Relaxed structures from a DFT study of In on Al's site at the intrinsic stacking fault on (111) in Al (Fm-3m)

They can include metastable forms, forms that only their symmetry keeps from distorting, and reference structures, such as a clean host or a free molecule. Many lattices were held, and may come from another functional. Learned potentials proposed many of the starting structures, and made any amorphous part.

A periodic cell with the fault and a point defect at one site (131 Al and 1 In atoms), relaxed in r2SCAN:
132
Lattice="8.4618 -4.8854 0 0 9.7708 0 0 0 25.3872" pbc="T T T"
Al 5.64 -3.257 2.271
Al 8.461 -3.256 2.27
Al 4.231 -0.814 2.27
Al 7.051 -0.814 2.271
Al 2.822 1.629 2.27
Al 5.642 1.629 2.271
Al 1.41 4.071 2.27
Al 4.232 4.072 2.271
Al 7.051 4.071 2.27
Al 0 6.513 2.271
Al 2.821 6.513 2.271
Al 1.41 8.955 2.27
Al 7.049 -4.07 4.567
Al 5.637 -1.626 4.568
Al 8.46 -1.627 4.567
Al 1.41 0.814 4.566
Al 4.233 0.815 4.567
Al 7.051 0.814 4.572
Al 2.823 3.259 4.567
Al 5.645 3.259 4.568
Al 1.41 5.695 4.568
Al 4.231 5.7 4.572
Al -0.001 8.14 4.567
Al 2.821 8.14 4.567
Al 7.038 -2.435 6.861
Al 2.823 -0.001 6.864
Al 5.638 0.004 6.879
Al 8.46 -0.005 6.879
Al 1.41 2.446 6.864
Al 7.056 2.444 6.879
Al 4.244 2.45 6.861
Al 2.822 4.88 6.879
Al 5.645 4.889 6.879
Al 8.459 4.884 6.864
Al 1.41 7.313 6.861
Al 4.226 7.329 6.879
Al 8.427 -3.237 9.121
Al 2.855 1.649 9.121
Al 1.41 8.916 9.121
Al 5.63 -3.249 9.178
Al 4.221 -0.808 9.187
Al 7.039 -0.809 9.178
Al 5.652 1.637 9.178
Al 1.41 4.06 9.187
Al 4.244 4.076 9.178
Al 7.062 4.077 9.187
Al 0.002 6.5 9.178
Al 2.819 6.5 9.178
Al 5.637 -1.626 11.507
Al 8.423 -1.576 11.506
In 1.41 0.814 11.493
Al 4.295 0.822 11.506
Al 7.051 0.814 11.506
Al 8.436 3.197 11.506
Al 2.859 3.309 11.506
Al 5.645 3.259 11.507
Al 1.41 5.695 11.507
Al 4.231 5.7 11.506
Al 6.987 5.707 11.506
Al 2.846 8.083 11.506
Al 5.631 -3.25 13.848
Al 4.22 -0.808 13.839
Al 7.041 -0.809 13.848
Al 5.651 1.635 13.848
Al 1.41 4.058 13.839
Al 4.242 4.076 13.848
Al 7.063 4.078 13.839
Al 0.001 6.502 13.848
Al 2.82 6.502 13.848
Al 8.432 -3.24 13.898
Al 2.85 1.646 13.898
Al 1.41 8.922 13.898
Al 5.64 -1.628 16.161
Al 8.46 -1.62 16.173
Al 1.41 0.814 16.169
Al 4.239 0.811 16.173
Al 7.051 0.814 16.164
Al 2.822 3.265 16.173
Al 5.642 3.258 16.161
Al 8.455 3.252 16.173
Al 1.41 5.698 16.161
Al 4.231 5.7 16.164
Al 7.044 5.697 16.173
Al 2.827 8.137 16.173
Al 4.232 -2.444 18.462
Al 7.05 -2.442 18.461
Al 2.822 -0.001 18.464
Al 5.643 -0.001 18.462
Al 1.41 2.444 18.464
Al 4.233 2.444 18.461
Al 7.05 2.442 18.462
Al 0 4.887 18.462
Al 2.821 4.887 18.462
Al 5.64 4.884 18.462
Al 8.461 4.885 18.464
Al 1.41 7.326 18.461
Al 5.641 -3.257 20.764
Al 8.461 -3.256 20.764
Al 4.231 -0.815 20.764
Al 7.052 -0.814 20.764
Al 2.821 1.629 20.764
Al 5.641 1.628 20.764
Al 1.41 4.072 20.764
Al 4.231 4.071 20.764
Al 7.051 4.071 20.764
Al 0 6.514 20.764
Al 2.821 6.514 20.764
Al 1.41 8.956 20.764
Al 7.051 -4.071 23.061
Al 2.821 -1.629 23.061
Al 5.641 -1.628 23.061
Al 1.41 0.814 23.06
Al 4.231 0.814 23.061
Al 7.051 0.814 23.061
Al 0 3.257 23.061
Al 2.821 3.257 23.061
Al 5.642 3.257 23.061
Al 1.41 5.699 23.061
Al 4.231 5.7 23.061
Al 0 8.142 23.061
Al 4.231 -2.443 25.36
Al 7.051 -2.443 25.359
Al -0.001 0 25.358
Al 2.821 0 25.358
Al 5.641 0 25.36
Al 1.41 2.443 25.358
Al 4.231 2.443 25.359
Al 7.052 2.443 25.36
Al 0 4.885 25.36
Al 2.821 4.885 25.36
Al 5.641 4.886 25.36
Al 1.41 7.328 25.359

A periodic cell with the fault and a point defect at one site (131 Al and 1 In atoms), relaxed in r2SCAN:
132
Lattice="8.4618 -4.8854 0 0 9.7708 0 0 0 25.3872" pbc="T T T"
Al 5.641 -3.257 2.267
Al 8.459 -3.256 2.263
Al 4.231 -0.817 2.263
Al 7.047 -0.812 2.263
Al 2.821 1.628 2.263
Al 5.644 1.629 2.263
Al 1.408 4.073 2.263
Al 4.233 4.073 2.263
Al 7.056 4.074 2.263
Al 0 6.514 2.267
Al 2.821 6.509 2.263
Al 1.41 8.954 2.263
Al 7.055 -4.068 4.571
Al 5.637 -1.627 4.571
Al 8.45 -1.622 4.554
Al 1.408 0.813 4.557
Al 4.233 0.813 4.557
Al 7.048 0.817 4.571
Al 2.821 3.26 4.557
Al 5.653 3.264 4.554
Al 1.409 5.695 4.571
Al 4.232 5.695 4.571
Al 0.004 8.144 4.571
Al 2.821 8.129 4.554
Al 2.821 -0.041 6.822
Al 1.374 2.463 6.822
Al 4.267 2.463 6.822
Al 7.041 -2.435 6.88
Al 0.008 0.004 6.887
Al 5.633 0.004 6.887
Al 8.45 0.005 6.88
Al 7.062 2.45 6.88
Al 2.821 4.876 6.887
Al 5.653 4.891 6.88
Al 1.412 7.315 6.88
Al 4.23 7.315 6.88
Al 5.641 -3.257 9.192
Al 8.399 -3.257 9.194
Al 4.262 -0.869 9.194
Al 7.052 -0.815 9.193
In 2.821 1.628 9.184
Al 5.704 1.628 9.194
Al 1.379 4.126 9.194
Al 4.262 4.126 9.194
Al 7.051 4.071 9.193
Al 0 6.514 9.192
Al 2.821 6.515 9.193
Al 1.379 8.902 9.194
Al 2.821 -1.618 11.515
Al 5.652 -1.634 11.521
Al 7.062 0.808 11.521
Al 0.009 3.251 11.515
Al 5.632 3.251 11.515
Al 8.451 3.251 11.521
Al 1.411 5.712 11.521
Al 4.23 5.712 11.521
Al 7.041 5.693 11.521
Al 1.379 0.796 11.575
Al 4.263 0.796 11.575
Al 2.821 3.294 11.575
Al 5.641 -3.257 13.849
Al 7.054 -0.816 13.847
Al 7.049 4.07 13.847
Al 0 6.514 13.849
Al 2.821 6.517 13.847
Al 8.454 -3.254 13.86
Al 4.233 -0.822 13.86
Al 2.821 1.628 13.855
Al 5.649 1.631 13.86
Al 1.404 4.077 13.86
Al 4.237 4.077 13.86
Al 1.409 8.949 13.86
Al 5.643 -1.629 16.16
Al 8.46 -1.627 16.163
Al 1.409 0.813 16.164
Al 4.232 0.813 16.164
Al 7.053 0.813 16.16
Al 2.821 3.258 16.164
Al 5.643 3.258 16.163
Al 8.46 3.256 16.16
Al 1.41 5.701 16.16
Al 4.231 5.701 16.16
Al 7.05 5.699 16.16
Al 2.821 8.14 16.163
Al 4.231 -2.443 18.454
Al 7.051 -2.443 18.454
Al -0.001 0 18.454
Al 2.821 -0.001 18.456
Al 5.642 0 18.454
Al 1.409 2.443 18.456
Al 4.232 2.443 18.456
Al 7.052 2.442 18.454
Al 0 4.886 18.454
Al 2.821 4.886 18.454
Al 5.641 4.886 18.454
Al 1.41 7.328 18.454
Al 5.641 -3.257 20.757
Al 1.41 -0.814 20.756
Al 4.231 -0.814 20.756
Al 7.051 -0.814 20.757
Al 0 1.628 20.756
Al 2.821 1.628 20.756
Al 5.641 1.628 20.756
Al 1.41 4.071 20.756
Al 4.231 4.071 20.756
Al 7.052 4.071 20.757
Al 0 6.514 20.757
Al 2.821 6.514 20.757
Al 7.052 -4.071 23.054
Al 2.821 -1.629 23.053
Al 5.641 -1.628 23.054
Al 1.41 0.814 23.052
Al 4.232 0.814 23.052
Al 7.051 0.814 23.054
Al 0 3.257 23.053
Al 2.821 3.258 23.052
Al 5.641 3.257 23.053
Al 1.41 5.699 23.054
Al 4.231 5.699 23.054
Al 0 8.142 23.054
Al 4.231 -2.444 25.353
Al 7.051 -2.442 25.353
Al 0 0 25.352
Al 2.821 -0.002 25.352
Al 5.641 0 25.352
Al 1.409 2.444 25.352
Al 4.232 2.444 25.352
Al 7.052 2.443 25.353
Al -0.001 4.886 25.353
Al 2.821 4.885 25.352
Al 5.642 4.886 25.353
Al 1.41 7.327 25.353

A periodic cell with the fault and a point defect at one site (131 Al and 1 In atoms), relaxed in r2SCAN:
132
Lattice="8.4618 -4.8854 0 0 9.7708 0 0 0 25.3872" pbc="T T T"
Al 5.63 -3.25 2.251
Al 1.413 -0.816 2.255
Al 4.228 -0.811 2.267
Al 7.05 -0.819 2.267
Al 0 1.631 2.255
Al 2.832 1.635 2.251
Al 5.645 1.63 2.267
Al 1.411 4.067 2.267
Al 4.234 4.074 2.267
Al 7.049 4.07 2.255
Al 0 6.501 2.251
Al 2.816 6.515 2.267
Al 7.017 -4.051 4.517
Al 1.445 0.834 4.517
Al 0 8.103 4.517
Al 2.814 -1.625 4.579
Al 5.631 -1.624 4.572
Al 4.24 0.821 4.572
Al 7.053 0.803 4.572
Al 0 3.25 4.579
Al 2.831 3.262 4.572
Al 5.648 3.261 4.579
Al 1.409 5.688 4.572
Al 4.221 5.706 4.572
Al 4.232 -2.443 6.894
Al 7.021 -2.388 6.895
In 0 0 6.893
Al 2.883 0 6.895
Al 5.641 0 6.894
Al 4.23 2.442 6.894
Al 7.02 2.389 6.895
Al 1.441 2.497 6.895
Al 0 4.886 6.894
Al 2.821 4.885 6.894
Al 5.579 4.885 6.895
Al 1.442 7.274 6.895
Al 5.65 -3.262 9.2
Al 4.242 -0.822 9.207
Al 7.053 -0.801 9.207
Al 2.812 1.624 9.2
Al 5.629 1.623 9.207
Al 1.409 4.084 9.207
Al 4.22 4.063 9.207
Al 0 6.524 9.2
Al 2.833 6.509 9.207
Al 1.446 -0.835 9.263
Al 0 1.669 9.263
Al 7.016 4.051 9.263
Al 7.049 -4.07 11.535
Al 2.833 -1.635 11.536
Al 5.646 -1.63 11.52
Al 1.412 0.815 11.535
Al 4.228 0.811 11.52
Al 7.05 0.819 11.52
Al 0 3.271 11.536
Al 2.816 3.256 11.52
Al 5.629 3.25 11.536
Al 1.412 5.704 11.52
Al 4.234 5.696 11.52
Al 0 8.14 11.535
Al 5.639 -3.256 13.846
Al 4.233 -0.813 13.845
Al 7.05 -0.813 13.845
Al 2.823 1.63 13.846
Al 5.641 1.626 13.845
Al 1.412 4.073 13.845
Al 4.229 4.072 13.845
Al 0 6.511 13.846
Al 2.821 6.512 13.845
Al 1.413 -0.816 13.852
Al 0 1.631 13.852
Al 7.049 4.07 13.852
Al 7.05 -4.07 16.155
Al 2.822 -1.629 16.153
Al 5.641 -1.628 16.153
Al 1.412 0.815 16.155
Al 4.231 0.814 16.153
Al 7.051 0.814 16.153
Al 0 3.258 16.153
Al 2.821 3.257 16.153
Al 5.64 3.256 16.153
Al 1.411 5.699 16.153
Al 4.231 5.699 16.153
Al 0 8.141 16.155
Al 4.231 -2.443 18.448
Al 7.051 -2.442 18.447
Al 0 0 18.447
Al 2.821 0 18.447
Al 5.641 0 18.448
Al 1.41 2.443 18.447
Al 4.231 2.443 18.448
Al 7.051 2.443 18.447
Al 0 4.885 18.448
Al 2.821 4.885 18.448
Al 5.641 4.885 18.447
Al 1.411 7.328 18.447
Al 5.641 -3.257 20.749
Al 1.411 -0.814 20.748
Al 0 1.629 20.748
Al 2.82 1.628 20.749
Al 7.051 4.071 20.748
Al 0 6.514 20.749
Al 4.231 -0.814 20.75
Al 7.052 -0.815 20.75
Al 5.641 1.629 20.75
Al 1.41 4.071 20.75
Al 4.231 4.071 20.75
Al 2.82 6.514 20.75
Al 7.05 -4.07 23.047
Al 2.821 -1.629 23.047
Al 5.641 -1.628 23.048
Al 1.412 0.815 23.047
Al 4.232 0.814 23.048
Al 7.051 0.814 23.048
Al 0 3.257 23.047
Al 2.821 3.257 23.048
Al 5.641 3.257 23.047
Al 1.41 5.699 23.048
Al 4.23 5.7 23.048
Al 0 8.141 23.047
Al 4.227 -2.441 25.346
Al 7.05 -2.441 25.346
Al 0 0 25.347
Al 2.823 0.001 25.346
Al 5.641 0 25.349
Al 1.412 2.445 25.346
Al 4.235 2.445 25.346
Al 7.051 2.44 25.346
Al 0 4.881 25.346
Al 2.821 4.885 25.349
Al 5.639 4.886 25.346
Al 1.411 7.326 25.346

A periodic cell with the fault and a point defect at one site (131 Al and 1 In atoms), relaxed in r2SCAN:
132
Lattice="8.4618 -4.8854 0 0 9.7708 0 0 0 25.3872" pbc="T T T"
Al 5.641 -3.257 2.28
Al 8.399 -3.257 2.28
Al 4.262 -0.869 2.28
Al 7.051 -0.814 2.28
In 2.821 1.628 2.281
Al 5.704 1.629 2.28
Al 1.379 4.126 2.28
Al 4.263 4.126 2.28
Al 7.052 4.071 2.28
Al 0 6.514 2.28
Al 2.821 6.514 2.28
Al 1.379 8.902 2.28
Al 2.821 -1.62 4.592
Al 5.652 -1.634 4.598
Al 7.062 0.807 4.598
Al 0.007 3.253 4.592
Al 5.634 3.253 4.592
Al 8.45 3.252 4.598
Al 1.411 5.712 4.598
Al 4.23 5.712 4.598
Al 7.041 5.692 4.598
Al 1.376 0.794 4.654
Al 4.265 0.794 4.654
Al 2.821 3.297 4.654
Al 4.232 -2.439 6.907
Al 7.054 -2.445 6.907
Al 2.821 -0.003 6.921
Al 5.652 -0.006 6.924
Al 1.408 2.444 6.921
Al 4.233 2.444 6.921
Al 7.049 2.44 6.907
Al 0.004 4.884 6.907
Al 2.821 4.898 6.924
Al 5.637 4.884 6.907
Al 8.451 4.879 6.924
Al 1.409 7.332 6.907
Al 5.641 -3.257 9.206
Al 8.459 -3.257 9.21
Al 4.233 -0.816 9.21
Al 7.055 -0.816 9.21
Al 2.821 1.628 9.21
Al 5.644 1.628 9.21
Al 1.409 4.074 9.21
Al 4.232 4.074 9.21
Al 7.048 4.069 9.21
Al 0 6.514 9.206
Al 2.821 6.518 9.21
Al 1.409 8.955 9.21
Al 7.051 -4.071 11.516
Al 2.821 -1.629 11.517
Al 5.642 -1.629 11.516
Al 1.409 0.813 11.516
Al 4.233 0.813 11.516
Al 7.052 0.814 11.516
Al 0 3.257 11.517
Al 2.821 3.259 11.516
Al 5.641 3.257 11.517
Al 1.41 5.7 11.516
Al 4.231 5.7 11.516
Al -0.001 8.142 11.516
Al 5.641 -3.257 13.836
Al 1.41 -0.814 13.835
Al 4.231 -0.814 13.835
Al 7.051 -0.814 13.835
Al 0 1.628 13.835
Al 2.821 1.628 13.834
Al 5.641 1.628 13.835
Al 1.41 4.071 13.835
Al 4.231 4.071 13.835
Al 7.052 4.071 13.835
Al 0 6.514 13.836
Al 2.821 6.514 13.835
Al 7.052 -4.071 16.142
Al 2.821 -1.628 16.141
Al 5.641 -1.628 16.142
Al 1.41 0.814 16.14
Al 4.231 0.814 16.14
Al 7.051 0.814 16.142
Al 0 3.257 16.141
Al 2.821 3.257 16.14
Al 5.641 3.257 16.141
Al 1.41 5.699 16.142
Al 4.231 5.699 16.142
Al 0 8.143 16.142
Al 4.231 -2.443 18.436
Al 7.051 -2.442 18.436
Al 0 0 18.435
Al 2.821 -0.002 18.435
Al 5.642 0 18.435
Al 1.409 2.444 18.435
Al 4.232 2.444 18.435
Al 7.052 2.443 18.436
Al -0.001 4.886 18.436
Al 2.821 4.886 18.435
Al 5.642 4.886 18.436
Al 1.41 7.327 18.436
Al 5.641 -3.257 20.74
Al 8.459 -3.257 20.737
Al 4.232 -0.816 20.737
Al 7.048 -0.812 20.737
Al 2.821 1.628 20.737
Al 5.644 1.629 20.737
Al 1.409 4.073 20.737
Al 4.232 4.073 20.737
Al 7.055 4.073 20.737
Al 0 6.514 20.74
Al 2.821 6.51 20.737
Al 1.409 8.954 20.737
Al 7.055 -4.068 23.043
Al 5.637 -1.627 23.043
Al 8.451 -1.622 23.027
Al 1.408 0.813 23.03
Al 4.233 0.813 23.03
Al 7.048 0.817 23.043
Al 2.821 3.259 23.03
Al 5.652 3.263 23.027
Al 1.409 5.696 23.043
Al 4.232 5.696 23.043
Al 0.004 8.144 23.043
Al 2.821 8.13 23.027
Al 7.041 -2.435 25.348
Al 2.821 -0.039 25.293
Al 8.45 0.005 25.348
Al 1.376 2.462 25.293
Al 4.265 2.462 25.293
Al 7.062 2.45 25.348
Al 5.653 4.891 25.348
Al 1.412 7.316 25.348
Al 4.23 7.316 25.348
Al 0.007 0.004 25.355
Al 5.634 0.004 25.355
Al 2.821 4.877 25.355

A periodic cell with the fault and a point defect at one site (131 Al and 1 In atoms), relaxed in r2SCAN:
132
Lattice="8.4618 -4.8854 0 0 9.7708 0 0 0 25.3872" pbc="T T T"
Al 5.648 -3.261 2.288
Al 1.444 -0.834 2.35
Al 4.241 -0.821 2.295
Al 7.053 -0.802 2.295
Al 2.814 1.624 2.288
Al 5.63 1.623 2.295
Al 0 1.667 2.35
Al 1.409 4.083 2.295
Al 4.221 4.064 2.295
Al 7.018 4.052 2.35
Al 0 6.522 2.288
Al 2.832 6.509 2.295
Al 7.049 -4.07 4.612
Al 2.832 -1.635 4.615
Al 5.645 -1.63 4.598
Al 1.413 0.816 4.612
Al 4.228 0.811 4.598
Al 7.051 0.818 4.598
Al 0 3.27 4.615
Al 2.817 3.256 4.598
Al 5.63 3.251 4.615
Al 1.411 5.704 4.598
Al 4.234 5.697 4.598
Al 0 8.14 4.612
Al 4.234 -2.445 6.91
Al 7.051 -2.44 6.91
Al 0 0 6.91
Al 2.823 0 6.91
Al 5.641 0 6.906
Al 1.411 2.445 6.91
Al 4.227 2.441 6.91
Al 7.05 2.441 6.91
Al 0 4.89 6.91
Al 2.821 4.885 6.906
Al 5.639 4.885 6.91
Al 1.412 7.326 6.91
Al 5.641 -3.257 9.203
Al 1.412 -0.815 9.203
Al 4.232 -0.815 9.202
Al 7.052 -0.813 9.202
Al 0 1.63 9.203
Al 2.821 1.629 9.203
Al 5.64 1.628 9.202
Al 1.41 4.072 9.202
Al 4.23 4.071 9.202
Al 7.05 4.07 9.203
Al 0 6.513 9.203
Al 2.821 6.513 9.202
Al 7.051 -4.071 11.511
Al 2.821 -1.628 11.51
Al 5.641 -1.629 11.509
Al 1.411 0.814 11.511
Al 4.231 0.814 11.509
Al 7.052 0.814 11.509
Al 0 3.257 11.51
Al 2.821 3.257 11.509
Al 5.641 3.257 11.51
Al 1.41 5.7 11.509
Al 4.231 5.7 11.509
Al 0 8.142 11.511
Al 5.641 -3.257 13.828
Al 1.411 -0.814 13.827
Al 4.231 -0.814 13.829
Al 7.052 -0.814 13.829
Al 0 1.629 13.827
Al 2.821 1.628 13.828
Al 5.641 1.629 13.829
Al 1.41 4.071 13.829
Al 4.231 4.071 13.829
Al 7.051 4.071 13.827
Al 0 6.514 13.828
Al 2.821 6.514 13.829
Al 7.05 -4.07 16.135
Al 2.821 -1.629 16.135
Al 5.64 -1.628 16.135
Al 1.412 0.815 16.135
Al 4.232 0.815 16.135
Al 7.052 0.813 16.135
Al 0 3.257 16.135
Al 2.821 3.257 16.135
Al 5.641 3.257 16.135
Al 1.41 5.699 16.135
Al 4.23 5.7 16.135
Al 0 8.141 16.135
Al 4.227 -2.441 18.428
Al 7.05 -2.441 18.428
Al 0 0 18.428
Al 2.823 0 18.428
Al 5.641 0 18.432
Al 1.412 2.445 18.428
Al 4.234 2.445 18.428
Al 7.051 2.44 18.428
Al 0 4.881 18.428
Al 2.821 4.885 18.432
Al 5.639 4.886 18.428
Al 1.411 7.326 18.428
Al 5.63 -3.251 20.723
Al 1.413 -0.816 20.726
Al 4.228 -0.811 20.74
Al 7.051 -0.818 20.74
Al 0 1.631 20.726
Al 2.832 1.635 20.723
Al 5.645 1.63 20.74
Al 1.411 4.067 20.74
Al 4.234 4.074 20.74
Al 7.049 4.07 20.726
Al 0 6.501 20.723
Al 2.817 6.515 20.74
Al 7.018 -4.052 22.988
Al 2.814 -1.624 23.05
Al 5.63 -1.623 23.043
Al 1.444 0.834 22.988
Al 4.241 0.821 23.043
Al 7.053 0.802 23.043
Al 0 3.249 23.05
Al 2.832 3.262 23.043
Al 5.648 3.261 23.05
Al 1.409 5.688 23.043
Al 4.221 5.707 23.043
Al 0 8.104 22.988
Al 4.231 -2.443 25.363
Al 7.02 -2.388 25.363
In 0 0 25.363
Al 2.884 0 25.363
Al 5.641 0 25.363
Al 4.231 2.443 25.363
Al 7.02 2.388 25.363
Al 1.442 2.497 25.363
Al 0 4.885 25.363
Al 2.821 4.885 25.363
Al 5.578 4.885 25.363
Al 1.442 7.273 25.363
